Relaxed structures from a DFT study of the aqueous cleavage of the Sc-O bond of Sc(OH)2(H2O)-OSc(OH)2(H2O) (a cluster model of Sc2O3) by water; 3 further explicit waters, hydrolysis

They can include metastable forms and fragments. Learned potentials proposed many of the starting structures.

The reactants' complex (16 H, 11 O and 2 Sc atoms, singlet), relaxed in B3LYP-D4 in a continuum of water:
29
pbc="F F F"
O -1.357 -0.695 4.069
Sc -0.367 -0.219 2.462
O -0.33 1.731 1.958
O 1.472 -0.972 2.365
O -1.15 -0.952 0.742
Sc -0.229 -0.69 -1.192
O -1.155 -2.263 -1.946
O 0.932 -0.294 -2.821
O -1.887 0.701 -1.66
O -2.441 2.31 0.38
O 1.509 -1.614 -0.204
O 0.662 1.29 -0.469
O 3.374 -0.384 -1.794
H -2.03 -0.226 4.579
H 2.519 -0.319 -2.318
H 1.83 -1.62 2.988
H -2.716 0.287 -1.942
H -1.06 -2.554 -2.863
H 0.843 -0.868 -3.594
H -2.109 -1.081 0.702
H 1.586 -1.431 0.782
H -2.424 3.25 0.146
H 0.024 2.435 2.52
H 2.338 -1.281 -0.626
H -1.68 2.179 1.009
H 1.63 1.304 -0.471
H 0.378 1.58 0.445
H -2.126 1.338 -0.921
H 3.964 -0.94 -2.324

The products' complex (16 H, 11 O and 2 Sc atoms, singlet), relaxed in B3LYP-D4 in a continuum of water:
29
pbc="F F F"
O 2.656 1.715 -3.254
Sc 1.689 1.057 -1.692
O 1.032 2.458 -0.439
O 0.075 -0.042 -2.267
O 2.794 -0.043 -0.432
Sc -0.57 -0.861 1.796
O -1.005 -0.066 3.553
O -0.878 1.137 0.801
O 1.546 -0.348 1.808
O -0.413 -2.709 2.494
O -2.653 -1.136 0.999
O -0.124 -1.716 -0.238
O -2.427 0.288 -1.328
H 3.559 2.036 -3.376
H -3.039 0.727 -1.935
H 0.09 -0.492 -3.125
H 2.061 -0.237 0.931
H -1.172 0.878 3.681
H -0.129 1.683 0.411
H 3.249 -0.855 -0.694
H -2.757 -0.708 0.113
H -1.538 1.081 0.078
H 0.801 3.372 -0.655
H -3.378 -0.798 1.547
H -0.347 -3.5 1.942
H 0.623 -2.332 -0.272
H -0.037 -1.126 -1.047
H 1.849 0.351 2.406
H -1.557 0.186 -1.808
